Tetragonal LiAgSnN2 from first principles

This crystal was modelled from LiAgPbN2 (P-4m2; itself a randomly generated crystal) by replacing Pb by Sn.

Structure relaxed by PBEsol in the program VASP. Also run on that structure: the hybrid HSE06 (VASP). Relaxed separately: the machine-learned potential SevenNet-l3i5.

Computing times, on virtual CPUs of a shared Intel Xeon server
Method | k-points | One run
PBEsol (VASP) | 10×10×8 | 63 s on 1 CPU
r2SCAN+SOC (VASP) | 10×10×8 | 12 min on 2 CPUs
HSE06 (VASP) | 6×6×4 | 3.5 min on 16 CPUs
SevenNet-l3i5 | n/a | under 1 s on 1 CPU
One run is the wall time to compute the 5-atom cell from scratch, at fixed geometry with those k-points, plus any analysis of its bands, orbitals and charges, which differs between methods.

A machine-learned potential finds that this structure, once disturbed, distorts and gains at least 45 meV per atom.

Tetragonal, P-4m2 (No. 115), with a = 3.693 Å, c = 5.046 Å
Li 1d (0, 0, 1/2)
N 2g (1/2, 0, 0.302)
Ag 1a (0, 0, 0)
Sn 1c (1/2, 1/2, 1/2)

Property | Method and value
Band gap (eV) | PBEsol gives 0.00, HSE06 gives 0.25
Formation energy (eV/atom) | PBEsol gives 0.234, SevenNet-l3i5 gives 0.280
Volume per atom (Å³) | PBEsol gives 13.76, SevenNet-l3i5 gives 14.49
Bulk modulus (GPa) | PBEsol gives 95
Shear modulus (GPa) | PBEsol gives 41
Debye temperature from elasticity (K) | PBEsol gives 354
Highest TO phonon at Γ (cm⁻¹) | PBEsol gives 571, SevenNet-l3i5 gives 573

It has no band gap in PBEsol. Local-orbital LDA in the program SIESTA disagrees on the formation energy, giving 0.015 eV/atom.

At 0 K, PBEsol finds no imaginary vibration at the zone centre, though SevenNet-l3i5 finds it unstable, with imaginary vibration at the zone centre (down to 55i cm⁻¹). In PBEsol it is unstable against its elements.